Relaxed structures from a DFT study of CN adsorbed on Mo(110)

They can include metastable forms and reference structures, such as a clean host or a free molecule. Learned potentials proposed many of the starting structures, and made any amorphous part.

A slab (CMo64N), relaxed in rev-vdW-DF2 with the first 32 atoms held:
66
Lattice="10.9074 0 0 -3.6358 10.2836 0 0 0 22.5" pbc="T T F"
Mo 0 0 6
Mo 2.727 0 6
Mo 5.454 0 6
Mo 8.181 0 6
Mo -0.909 2.571 6
Mo 1.818 2.571 6
Mo 4.545 2.571 6
Mo 7.272 2.571 6
Mo -1.818 5.142 6
Mo 0.909 5.142 6
Mo 3.636 5.142 6
Mo 6.363 5.142 6
Mo -2.727 7.713 6
Mo 0 7.713 6
Mo 2.727 7.713 6
Mo 5.454 7.713 6
Mo 0.909 1.285 8.226
Mo 3.636 1.285 8.226
Mo 6.363 1.285 8.226
Mo 9.089 1.285 8.226
Mo 0 3.856 8.226
Mo 2.727 3.856 8.226
Mo 5.454 3.856 8.226
Mo 8.181 3.856 8.226
Mo -0.909 6.427 8.226
Mo 1.818 6.427 8.226
Mo 4.545 6.427 8.226
Mo 7.272 6.427 8.226
Mo -1.818 8.998 8.226
Mo 0.909 8.998 8.226
Mo 3.636 8.998 8.226
Mo 6.363 8.998 8.226
Mo 0.926 5.165 10.431
Mo 4.529 10.26 10.431
Mo 2.724 0.002 10.46
Mo 5.447 0.002 10.463
Mo 10.899 0.005 10.48
Mo 1.811 2.577 10.48
Mo 4.542 2.57 10.453
Mo 7.273 2.565 10.48
Mo 9.994 2.574 10.475
Mo -1.812 5.143 10.48
Mo 3.642 5.138 10.462
Mo 6.368 5.138 10.466
Mo -2.727 7.715 10.453
Mo -0.004 7.719 10.463
Mo 2.726 7.713 10.465
Mo 5.459 7.708 10.462
Mo 9.034 1.222 12.605
Mo 3.633 1.292 12.61
Mo 6.332 1.285 12.597
Mo 0.042 3.93 12.605
Mo 2.775 3.858 12.601
Mo 5.439 3.856 12.614
Mo 1.811 6.414 12.582
Mo 4.538 6.432 12.605
Mo 7.267 6.441 12.614
Mo -0.919 6.456 12.597
Mo -1.825 8.999 12.61
Mo 0.909 8.998 12.597
Mo 3.646 9.009 12.582
Mo 6.377 8.953 12.601
Mo 0.949 1.257 12.683
Mo 8.125 3.896 12.722
C 9.477 2.94 13.939
N -0.372 2.191 13.99

A slab (CMo64N), relaxed in rev-vdW-DF2 with the first 32 atoms held:
66
Lattice="10.9074 0 0 -3.6358 10.2836 0 0 0 22.5" pbc="T T F"
Mo 0 0 6
Mo 2.727 0 6
Mo 5.454 0 6
Mo 8.181 0 6
Mo -0.909 2.571 6
Mo 1.818 2.571 6
Mo 4.545 2.571 6
Mo 7.272 2.571 6
Mo -1.818 5.142 6
Mo 0.909 5.142 6
Mo 3.636 5.142 6
Mo 6.363 5.142 6
Mo -2.727 7.713 6
Mo 0 7.713 6
Mo 2.727 7.713 6
Mo 5.454 7.713 6
Mo 0.909 1.285 8.226
Mo 3.636 1.285 8.226
Mo 6.363 1.285 8.226
Mo 9.089 1.285 8.226
Mo 0 3.856 8.226
Mo 2.727 3.856 8.226
Mo 5.454 3.856 8.226
Mo 8.181 3.856 8.226
Mo -0.909 6.427 8.226
Mo 1.818 6.427 8.226
Mo 4.545 6.427 8.226
Mo 7.272 6.427 8.226
Mo -1.818 8.998 8.226
Mo 0.909 8.998 8.226
Mo 3.636 8.998 8.226
Mo 6.363 8.998 8.226
Mo 7.297 2.59 10.425
Mo 5.452 0.003 10.469
Mo 8.175 0.007 10.471
Mo 10.903 0.001 10.458
Mo -0.906 2.571 10.452
Mo 1.815 2.572 10.453
Mo 4.563 2.567 10.477
Mo -1.816 5.147 10.465
Mo 0.909 5.141 10.458
Mo 3.633 5.137 10.459
Mo 6.359 5.146 10.471
Mo -2.726 7.717 10.478
Mo 0.003 7.7 10.452
Mo 2.726 7.711 10.457
Mo 5.45 7.715 10.462
Mo -0.907 10.279 10.487
Mo 0.839 1.3 12.608
Mo 3.513 1.326 12.644
Mo 9.081 1.272 12.607
Mo 2.723 3.836 12.602
Mo 8.168 3.835 12.586
Mo -0.001 3.855 12.595
Mo 5.445 3.868 12.595
Mo -0.912 6.41 12.599
Mo 1.801 6.44 12.604
Mo 4.532 6.431 12.604
Mo 7.275 6.418 12.598
Mo 0.966 8.929 12.641
Mo 3.683 8.948 12.612
Mo -1.838 9.008 12.605
Mo 6.362 8.996 12.607
Mo 6.37 1.259 12.675
C 5.078 0.447 14.02
N 0.338 10.2 14.349
